Relaxed structures: Fm-3m Pt(110) on P63/mcm Hf5Al3N(10-10)

4 cells of Pt(110) on 1 of Hf5Al3N(10-10), with [1-10] along [0001]; the film is strained by +2.0% and +1.1% in the plane and −1.6% along its normal. The learned potential PET-MAD placed the film on the substrate, for up to three pairs of terminations. DFT then relaxed up to 6 Å on each side of the interface, with the rest of the substrate held and the rest of the film rigid, and the same atoms of each slab alone.

The interface (Al12Hf20N4Pt36), relaxed in r2SCAN+rVV10:
72
Lattice="5.6287 0 0 0 8.0311 0 0 0 38.4" pbc="T T F"
Al 1.414 2.462 6.762
Al 4.224 5.57 6.763
Hf 0.001 0 7.341
Hf 2.816 0 7.341
Hf 4.223 3.095 8.147
Hf 1.41 4.934 8.148
Al 4.221 0.77 9.673
Hf 1.41 2.196 9.655
N 0.001 4.013 9.688
N 2.816 4.015 9.686
Hf 4.225 5.831 9.655
Al 1.408 7.258 9.672
Hf 4.224 3.109 11.26
Hf 1.409 4.923 11.259
Hf 0 0 11.991
Hf 2.814 0 11.991
Al 1.407 2.395 12.48
Al 4.221 5.636 12.48
Al 4.221 1.621 13.82
Al 1.407 6.41 13.82
Hf 0 4.016 14.309
Hf 2.814 4.016 14.309
Hf 1.408 0.857 15.064
Hf 4.222 7.174 15.064
Al 1.407 3.169 16.509
Al 4.222 4.862 16.509
N 0.001 0 16.724
N 2.815 0 16.724
Hf 4.222 1.843 16.654
Hf 1.408 6.189 16.654
Hf 1.409 0.901 18.252
Hf 4.223 7.13 18.25
Hf 0 4.016 18.668
Hf 2.814 4.014 18.667
Al 4.223 1.81 19.731
Al 1.409 6.219 19.733
Pt 0.003 0 20.485
Pt 2.818 8.029 20.485
Pt 1.405 4.003 20.94
Pt 4.219 4.024 20.94
Pt 2.81 2.019 22.242
Pt 5.624 2.02 22.243
Pt 2.81 6.007 22.242
Pt 5.624 6.008 22.241
Pt 1.403 0.01 23.483
Pt 4.217 8.017 23.483
Pt 1.403 4.001 23.684
Pt 4.218 4.027 23.684
Pt 2.816 1.964 24.959
Pt 5.622 1.964 24.96
Pt 0.001 6.063 24.959
Pt 2.808 6.063 24.959
Pt 1.405 4.014 26.345
Pt 4.22 4.014 26.345
Pt 1.405 8.029 26.345
Pt 4.22 8.029 26.345
Pt 0.001 2.007 27.681
Pt 2.815 2.007 27.681
Pt 0.001 6.023 27.681
Pt 2.815 6.023 27.681
Pt 1.41 0.001 29.025
Pt 4.224 0.001 29.025
Pt 1.41 4.017 29.025
Pt 4.224 4.017 29.025
Pt 0.009 2.009 30.535
Pt 2.824 2.009 30.535
Pt 0.009 6.024 30.535
Pt 2.824 6.024 30.535
Pt 1.42 0.001 31.648
Pt 4.234 0.001 31.648
Pt 1.42 4.016 31.648
Pt 4.234 4.016 31.648

The strained slab of Fm-3m Pt(110) alone (Pt36), relaxed in r2SCAN+rVV10:
36
Lattice="5.6287 0 0 0 8.0311 0 0 0 24" pbc="T T F"
Pt 1.544 4.008 6.707
Pt 4.359 4.008 6.707
Pt 1.545 8.023 6.707
Pt 4.359 8.023 6.707
Pt 0.107 2 7.815
Pt 2.922 2 7.815
Pt 0.107 6.016 7.815
Pt 2.922 6.015 7.815
Pt 1.429 4.007 9.329
Pt 4.243 4.007 9.329
Pt 1.428 8.023 9.329
Pt 4.243 8.023 9.329
Pt 0.002 1.999 10.633
Pt 2.816 1.999 10.633
Pt 0.002 6.014 10.633
Pt 2.816 6.015 10.633
Pt 1.411 4.007 12.013
Pt 4.225 4.007 12.013
Pt 1.411 8.022 12.013
Pt 4.225 8.022 12.013
Pt 0.006 2 13.35
Pt 2.82 2 13.35
Pt 0.006 6.016 13.35
Pt 2.82 6.016 13.35
Pt 1.415 4.01 14.694
Pt 4.23 4.01 14.694
Pt 1.415 8.026 14.694
Pt 4.23 8.026 14.694
Pt 0.014 2.002 16.204
Pt 2.829 2.002 16.204
Pt 0.014 6.018 16.204
Pt 2.829 6.018 16.204
Pt 1.425 4.01 17.317
Pt 4.24 4.01 17.317
Pt 1.425 8.025 17.317
Pt 4.24 8.025 17.317
